Relaxed point defects in HfO2 (P21/c)

Each is one defect in a periodic cell, named by the atoms that it adds and removes. Nearby atoms may have rearranged, and its site needn't be the most stable one. Unless it was free, the lattice is the bulk crystal's, which may come from another functional.

One O vacancy (Hf32O63), relaxed in r2SCAN:
95
Lattice="-1.7298 0 10.4505 9.3644 0 5.2115 2.5947 10.3618 -15.6758" pbc="T T T"
O 2.407 9.043 -12.948
Hf 5.952 10.148 -11.981
O 4.78 8.635 -11.269
O 1.976 9.106 -10.336
O 7.092 9.11 -10.345
Hf 5.523 7.992 -9.369
O 4.348 9.504 -8.657
O 9.467 9.513 -8.664
O 1.543 9.018 -7.725
O 6.659 9.028 -7.733
O 3.363 6.043 -7.027
Hf 5.086 10.146 -6.755
Hf 10.193 10.145 -6.757
Hf 2.19 7.55 -6.311
Hf 7.302 7.556 -6.323
O 3.915 8.633 -6.043
O 9.03 8.637 -6.048
O 5.736 6.438 -5.344
O 1.118 3.928 -5.142
O 1.116 9.106 -5.11
O 6.229 9.107 -5.121
O 2.934 6.906 -4.413
O 8.051 6.905 -4.429
Hf 4.657 7.988 -4.142
Hf 9.772 7.983 -4.146
Hf 1.754 5.403 -3.701
Hf 6.88 5.401 -3.704
O 3.475 4.318 -3.429
O 3.484 9.499 -3.432
O 8.599 9.497 -3.438
O 5.294 6.514 -2.734
O 10.418 6.494 -2.736
O 0.676 3.849 -2.493
O 5.792 3.846 -2.509
O 5.796 9.026 -2.509
O 2.495 6.047 -1.802
O 7.612 6.053 -1.823
Hf 9.348 4.948 -1.533
Hf 4.22 4.966 -1.533
Hf 9.339 10.145 -1.534
Hf 1.323 2.369 -1.084
Hf 1.324 7.562 -1.092
Hf 6.444 7.552 -1.1
O 3.043 3.459 -0.813
O 8.156 3.455 -0.82
O 8.166 8.636 -0.824
O 4.867 6.438 -0.12
O 9.986 6.44 -0.12
O 5.359 3.927 0.104
O 0.243 3.919 0.162
O 2.075 1.72 0.805
O 2.062 6.919 0.812
O 7.18 6.912 0.802
Hf 3.792 2.808 1.084
Hf 8.9 2.808 1.073
Hf 8.906 7.992 1.074
Hf 0.9 0.221 1.525
Hf 0.897 5.405 1.521
Hf 6.007 5.401 1.513
O 2.603 4.306 1.804
O 7.733 4.323 1.787
O 4.438 1.336 2.494
O 4.432 6.516 2.492
O 9.55 6.525 2.488
O 4.928 3.85 2.716
O 1.635 0.862 3.424
O 6.749 0.862 3.42
O 6.75 6.051 3.41
Hf 3.358 4.962 3.698
Hf 8.465 4.966 3.693
Hf 0.445 2.376 4.132
Hf 5.576 2.376 4.131
O 2.172 3.458 4.403
O 7.296 3.462 4.395
O 3.996 1.259 5.105
O 9.121 1.251 5.102
O 9.118 6.438 5.096
O 4.492 3.927 5.329
O 1.187 1.737 6.042
O 6.301 1.736 6.035
Hf 2.917 2.809 6.304
Hf 8.034 2.812 6.317
Hf 0.026 0.218 6.748
Hf 5.138 0.221 6.74
O 6.883 4.32 7.018
O 3.565 1.336 7.718
O 8.711 1.39 7.721
O 5.879 0.865 8.644
O 0.764 0.863 8.65
Hf 4.705 2.376 9.354
O 3.137 1.256 10.332
O 8.244 1.255 10.324
O 5.448 1.731 11.26
Hf 4.279 0.215 11.969
O 7.819 1.335 12.937
